Relaxed surfaces of Ga3Hf9C6ZrSbIn (P3m1)

Miller indices refer to the conventional cell with roughly a = 3.3 Å, c = 36.1 Å. A slab's termination, or an adsorbate's site, needn't be the most stable one. Unless it was free, the lattice is the bulk crystal's, which may come from another functional.

A (0001) slab (6 C, 3 Ga, 9 Hf, 1 In, 1 Sb and 1 Zr atoms), relaxed in r2SCAN with the first 15 atoms held:
21
Lattice="3.3068 0 0 -1.6534 2.8638 0 0 0 48.2643" pbc="T T F"
Hf 0 1.909 12.419
C 1.653 0.955 13.796
Hf 0 0 14.958
Ga 0 1.909 17.201
Hf 0 0 19.42
C 1.653 0.955 20.664
Hf 0 1.909 21.902
Ga 0 0 24.129
Hf 0 1.909 26.354
C 1.653 0.955 27.593
Hf 0 0 28.838
Ga 0 1.909 31.051
Hf 0 0 33.281
C 1.653 0.955 34.444
Hf 0 1.909 35.835
In 0 1.909 7.388
Hf 1.653 0.955 9.877
C 0 0 11.038
C 0 0 37.195
Zr 1.653 0.955 38.411
Sb 0 1.909 40.868

A (10-10) slab (24 C, 12 Ga, 36 Hf, 4 In, 4 Sb and 4 Zr atoms), relaxed in r2SCAN with the first 42 atoms held:
84
Lattice="3.3068 0 0 0 36.1479 0 0 0 29.3188" pbc="T T F"
Ga 0 0 12.273
Hf 0 4.709 12.273
Hf 0 9.152 12.273
C 0 13.061 12.273
C 0 23.047 12.273
Hf 0 26.977 12.273
Hf 0 31.44 12.273
Hf 1.653 2.226 13.228
Ga 1.653 6.922 13.228
Hf 1.653 11.707 13.228
Sb 1.653 16.636 13.228
In 1.653 19.519 13.228
Hf 1.653 24.438 13.228
Ga 1.653 29.22 13.228
Hf 1.653 33.922 13.228
C 0 3.465 14.182
C 0 10.316 14.182
Zr 0 14.283 14.182
Hf 0 21.897 14.182
C 0 25.816 14.182
C 0 32.684 14.182
Ga 1.653 0 15.137
Hf 1.653 4.709 15.137
Hf 1.653 9.152 15.137
C 1.653 13.061 15.137
C 1.653 23.047 15.137
Hf 1.653 26.977 15.137
Hf 1.653 31.44 15.137
Hf 0 2.226 16.091
Ga 0 6.922 16.091
Hf 0 11.707 16.091
Sb 0 16.636 16.091
In 0 19.519 16.091
Hf 0 24.438 16.091
Ga 0 29.22 16.091
Hf 0 33.922 16.091
C 1.653 3.465 17.046
C 1.653 10.316 17.046
Zr 1.653 14.283 17.046
Hf 1.653 21.897 17.046
C 1.653 25.816 17.046
C 1.653 32.684 17.046
Sb 1.653 16.438 7.132
In 1.653 19.508 7.535
Zr 0 14.232 8.469
Hf 0 21.93 8.568
C 1.653 13.025 9.37
C 1.653 23.105 9.363
Ga 1.653 0.002 9.885
Sb 0 16.591 10.165
In 0 19.486 10.313
Hf 0 2.243 10.49
Hf 0 11.734 10.469
Hf 0 24.409 10.494
Hf 0 33.906 10.489
C 1.653 3.514 11.277
C 1.653 10.315 11.316
Zr 1.653 14.321 11.327
Hf 1.653 21.85 11.303
C 1.653 25.819 11.313
C 1.653 32.637 11.278
Ga 0 -0.002 17.952
Hf 0 4.729 17.983
Hf 0 9.107 17.984
C 0 13.068 18.015
C 0 23.028 17.998
Hf 0 27.023 17.983
Hf 0 31.415 17.978
Hf 1.653 11.682 18.819
Hf 1.653 24.452 18.815
Hf 1.653 2.207 18.886
Hf 1.653 33.935 18.888
Ga 1.653 6.921 18.965
Ga 1.653 29.217 18.955
C 0 3.4 19.913
C 0 10.366 19.905
C 0 25.75 19.905
C 0 32.738 19.911
Hf 1.653 4.653 20.715
Hf 1.653 9.201 20.73
Hf 1.653 26.932 20.719
Hf 1.653 31.482 20.71
Ga 0 6.911 21.333
Ga 0 29.221 21.323

A (01-11) slab (24 C, 12 Ga, 36 Hf, 4 In, 4 Sb and 4 Zr atoms), relaxed in r2SCAN with the first 49 atoms held:
84
Lattice="3.3068 0 0 -1.6534 36.2611 0 0 0 29.9976" pbc="T T F"
In 1.653 19.986 11.844
C 0 33.185 11.756
Hf 0 5.147 12.063
Sb 1.653 17.112 12.072
C 0 26.338 12.299
Ga 0 0.453 12.434
Hf 1.653 12.198 12.462
Hf 0 22.432 12.608
Ga 1.653 7.428 12.839
Hf 1.653 32.02 12.806
Hf 1.653 2.747 13.21
Zr 0 14.842 13.21
Hf 1.653 27.572 13.159
C 0 10.887 13.523
C 1.653 23.654 13.469
Hf 0 34.57 13.562
Ga 0 29.883 13.933
C 0 4.057 14.064
C 1.653 13.699 14.258
Hf 0 25.116 14.311
Hf 1.653 9.802 14.566
C 1.653 33.411 14.611
In 0 20.212 14.699
Hf 1.653 5.373 14.917
Sb 0 17.338 14.927
C 1.653 26.564 15.154
Ga 1.653 0.679 15.289
Hf 0 12.424 15.316
Hf 1.653 22.658 15.463
Ga 0 7.654 15.694
Hf 0 32.246 15.661
Hf 0 27.798 16.014
Hf 0 2.973 16.065
Zr 1.653 15.068 16.064
C 0 23.88 16.324
C 1.653 11.113 16.378
Hf 1.653 34.796 16.417
Ga 1.653 30.109 16.788
C 1.653 4.283 16.919
C 0 13.925 17.113
Hf 1.653 25.342 17.166
Hf 0 10.028 17.421
C 0 33.637 17.466
In 1.653 20.439 17.554
Hf 0 5.599 17.772
Sb 1.653 17.564 17.782
C 0 26.791 18.008
Ga 0 0.905 18.144
Hf 1.653 12.65 18.171
Zr 0 14.157 7.528
C 1.653 13.142 8.497
Sb 0 16.791 8.575
In 0 19.825 8.996
Hf 0 11.998 9.748
Hf 1.653 22.267 9.874
Ga 1.653 0.273 10.036
Zr 1.653 14.71 10.334
Hf 0 2.549 10.48
C 0 23.499 10.57
C 1.653 10.664 10.678
Hf 1.653 34.359 10.837
C 1.653 3.878 11.164
C 0 13.489 11.381
Hf 1.653 24.886 11.588
Hf 0 9.589 11.705
Hf 0 22.949 18.36
Ga 1.653 7.887 18.547
Hf 1.653 32.448 18.495
Hf 1.653 28.08 18.843
Hf 1.653 3.171 18.862
C 1.653 24.129 19.21
Hf 0 35.031 19.205
C 0 11.414 19.279
Ga 0 30.342 19.644
C 0 4.438 19.794
Hf 0 25.612 19.898
Hf 1.653 10.271 20.169
C 1.653 33.919 20.318
Hf 1.653 5.757 20.487
Ga 0 8.047 20.914
C 1.653 26.987 20.871
Hf 0 32.735 21.218
Hf 0 28.229 21.59
Ga 1.653 30.545 22.018

A (10-11) slab (24 C, 12 Ga, 36 Hf, 4 In, 4 Sb and 4 Zr atoms), relaxed in r2SCAN with the first 49 atoms held:
84
Lattice="3.3068 0 0 1.6534 36.2611 0 0 0 29.9946" pbc="T T F"
C 3.307 2.851 11.754
Sb 1.653 16.056 11.843
In 1.653 18.931 12.07
Hf 3.307 30.889 12.06
C 3.307 9.68 12.295
Ga 3.307 35.583 12.432
Hf 1.653 23.834 12.459
Zr 3.307 13.635 12.608
Hf 1.653 4.016 12.804
Ga 1.653 28.601 12.836
Hf 1.653 8.445 13.155
Hf 3.307 21.226 13.21
Hf 1.653 33.288 13.208
C 1.653 12.342 13.463
C 3.307 25.132 13.519
Hf 3.307 1.465 13.559
Ga 3.307 6.147 13.93
C 3.307 31.979 14.062
Hf 3.307 10.916 14.308
C 1.653 22.297 14.252
C 1.653 2.625 14.609
Hf 1.653 26.214 14.562
Sb 3.307 15.83 14.697
In 3.307 18.705 14.925
Hf 1.653 30.663 14.915
C 1.653 9.454 15.15
Hf 3.307 23.608 15.314
Ga 1.653 35.357 15.287
Zr 1.653 13.409 15.463
Hf 3.307 3.79 15.659
Ga 3.307 28.375 15.691
Hf 3.307 8.219 16.01
Hf 1.653 21 16.064
Hf 3.307 33.062 16.063
C 3.307 12.116 16.318
Hf 1.653 1.239 16.414
C 1.653 24.906 16.374
Ga 1.653 5.92 16.785
C 1.653 31.752 16.916
C 3.307 22.071 17.107
Hf 1.653 10.69 17.163
Hf 3.307 25.988 17.417
C 3.307 2.399 17.464
Sb 1.653 15.604 17.552
In 1.653 18.478 17.78
Hf 3.307 30.437 17.77
C 3.307 9.228 18.005
Ga 3.307 35.131 18.142
Hf 1.653 23.382 18.168
Hf 3.307 21.766 7.71
C 1.653 22.862 8.494
Sb 3.307 16.099 8.561
In 3.307 18.993 9.191
Zr 1.653 13.885 9.822
Hf 3.307 24.035 9.751
Ga 1.653 35.763 10.034
Hf 1.653 21.382 10.329
Hf 3.307 33.487 10.477
C 3.307 12.562 10.573
C 1.653 25.368 10.669
Hf 1.653 1.677 10.835
C 1.653 32.158 11.161
C 3.307 22.537 11.407
Hf 1.653 11.164 11.549
Hf 3.307 26.438 11.706
Zr 3.307 13.149 18.348
Hf 1.653 3.585 18.496
Ga 1.653 28.144 18.542
Hf 1.653 7.943 18.842
Hf 1.653 32.864 18.86
Hf 3.307 1.002 19.202
C 1.653 11.877 19.206
C 3.307 24.612 19.277
Ga 3.307 5.688 19.649
C 3.307 31.596 19.791
Hf 3.307 10.428 19.889
Hf 1.653 25.764 20.161
C 1.653 2.112 20.317
Hf 1.653 30.276 20.484
C 1.653 9.035 20.862
Ga 3.307 27.985 20.921
Hf 3.307 3.294 21.218
Hf 3.307 7.809 21.592
Ga 1.653 5.486 22.02

A (10-12) slab (24 C, 12 Ga, 36 Hf, 4 In, 4 Sb and 4 Zr atoms), relaxed in r2SCAN with the first 38 atoms held:
84
Lattice="3.3068 0 0 0 36.5988 0 0 0 28.6845" pbc="T T F"
In 1.653 18.233 11.842
Hf 0 0.705 11.964
Zr 0 12.912 11.965
C 1.653 31.534 12.017
Hf 1.653 7.695 12.105
Hf 0 25.749 12.066
Hf 1.653 23.091 12.612
Ga 0 5.343 12.699
C 1.653 11.556 12.717
Hf 0 30.156 12.765
C 1.653 1.779 13.101
Hf 0 20.432 13.157
Hf 0 10.069 13.448
Ga 1.653 27.815 13.36
Ga 0 34.807 13.502
C 0 24.302 13.77
Hf 1.653 32.458 14.096
Hf 0 2.859 14.238
C 1.653 8.545 14.173
Sb 0 14.937 14.219
C 1.653 21.419 14.28
In 0 17.785 14.67
Hf 1.653 0.256 14.793
Zr 1.653 12.464 14.794
C 0 31.086 14.845
Hf 0 7.247 14.934
Hf 1.653 25.3 14.895
Hf 0 22.643 15.44
Ga 1.653 4.895 15.528
C 0 11.108 15.545
Hf 1.653 29.708 15.593
C 0 1.331 15.929
Hf 1.653 19.984 15.985
Ga 0 27.366 16.189
Hf 1.653 9.62 16.276
Ga 1.653 34.358 16.33
C 1.653 23.854 16.599
Hf 0 32.01 16.924
Hf 0 21.395 7.708
Sb 0 15.652 8.07
Ga 0 35.624 8.364
C 1.653 22.416 8.576
Hf 1.653 33.3 8.592
In 0 18.521 8.952
Zr 1.653 13.303 9.143
C 0 31.928 9.183
Hf 1.653 1.171 9.288
C 0 11.966 9.835
Hf 0 23.496 9.931
Hf 1.653 30.59 9.999
C 0 2.295 10.267
Hf 1.653 20.807 10.291
Hf 1.653 10.514 10.719
Ga 0 28.26 10.735
Ga 1.653 35.257 10.712
C 1.653 24.695 10.961
Sb 1.653 15.371 11.195
C 0 8.987 11.339
Hf 0 32.925 11.29
Hf 1.653 3.313 11.469
C 0 21.874 11.463
C 0 8.096 17.001
Hf 1.653 2.429 17.055
C 0 21.002 17.095
Sb 1.653 14.355 17.449
In 1.653 17.295 17.533
Hf 0 36.399 17.552
Hf 1.653 6.735 17.73
Zr 0 11.929 17.698
Hf 0 24.917 17.697
C 1.653 30.648 17.724
Hf 1.653 22.238 18.127
Hf 0 29.268 18.298
Ga 0 4.426 18.37
C 1.653 10.573 18.419
C 1.653 0.814 18.751
Ga 1.653 27.013 18.924
Hf 0 9.103 18.985
C 0 23.369 19.46
Hf 0 1.916 19.747
C 1.653 7.632 19.834
Hf 1.653 24.437 20.284
Hf 0 6.362 20.475
Ga 1.653 4.023 20.738

A (01-12) slab (24 C, 12 Ga, 36 Hf, 4 In, 4 Sb and 4 Zr atoms), relaxed in r2SCAN with the first 38 atoms held:
84
Lattice="3.3068 0 0 0 36.5988 0 0 0 28.6905" pbc="T T F"
Sb 1.653 17.477 11.846
C 1.653 4.169 12.021
Hf 0 22.823 11.965
Hf 0 34.998 11.969
Hf 0 9.936 12.074
Hf 1.653 27.989 12.113
Hf 1.653 12.608 12.617
C 1.653 24.108 12.728
Ga 0 30.354 12.705
Hf 0 5.548 12.77
C 1.653 33.924 13.106
Zr 0 15.302 13.157
Ga 1.653 7.883 13.366
Ga 0 0.897 13.506
Hf 0 25.631 13.453
C 0 11.384 13.778
Hf 1.653 3.244 14.101
In 0 20.773 14.223
C 1.653 27.141 14.181
Hf 0 32.845 14.243
C 1.653 14.245 14.291
Sb 0 17.925 14.674
C 0 4.617 14.85
Hf 1.653 23.271 14.794
Hf 1.653 35.446 14.798
Hf 1.653 10.384 14.903
Hf 0 28.438 14.942
Hf 0 13.056 15.446
Ga 1.653 30.802 15.533
Hf 1.653 5.996 15.598
C 0 24.556 15.557
C 0 34.373 15.934
Zr 1.653 15.75 15.985
Ga 0 8.331 16.195
Ga 1.653 1.345 16.335
Hf 1.653 26.079 16.282
C 1.653 11.832 16.606
Hf 0 3.692 16.93
Zr 0 14.184 7.545
Ga 0 0.076 8.364
Sb 0 16.892 8.375
In 0 19.953 8.53
Hf 1.653 2.398 8.595
C 1.653 13.255 8.588
C 0 3.769 9.186
Hf 1.653 22.456 9.241
Hf 1.653 34.53 9.292
C 0 23.734 9.848
Hf 0 12.204 9.936
Hf 1.653 5.108 10.001
Zr 1.653 14.959 10.298
C 0 33.409 10.272
Ga 1.653 0.444 10.713
Ga 0 7.428 10.725
Hf 1.653 25.194 10.756
C 1.653 11 10.979
Hf 0 2.776 11.295
In 1.653 20.308 11.329
C 0 26.706 11.344
C 0 13.821 11.44
Hf 1.653 32.389 11.474
C 0 27.575 17.006
C 0 14.676 17.117
In 1.653 21.172 17.106
Hf 1.653 33.266 17.054
Hf 0 35.894 17.563
C 1.653 5.053 17.727
Hf 0 10.773 17.712
Sb 1.653 18.406 17.659
Hf 0 23.777 17.654
Hf 1.653 28.932 17.739
Hf 1.653 13.457 18.137
Hf 0 6.433 18.306
C 1.653 25.021 18.41
Ga 0 31.251 18.357
C 1.653 34.871 18.757
Ga 1.653 8.681 18.949
Hf 0 26.552 18.983
C 0 12.322 19.473
Hf 0 33.76 19.745
C 1.653 27.999 19.846
Hf 1.653 11.26 20.296
Hf 0 29.294 20.464
Ga 1.653 31.636 20.709
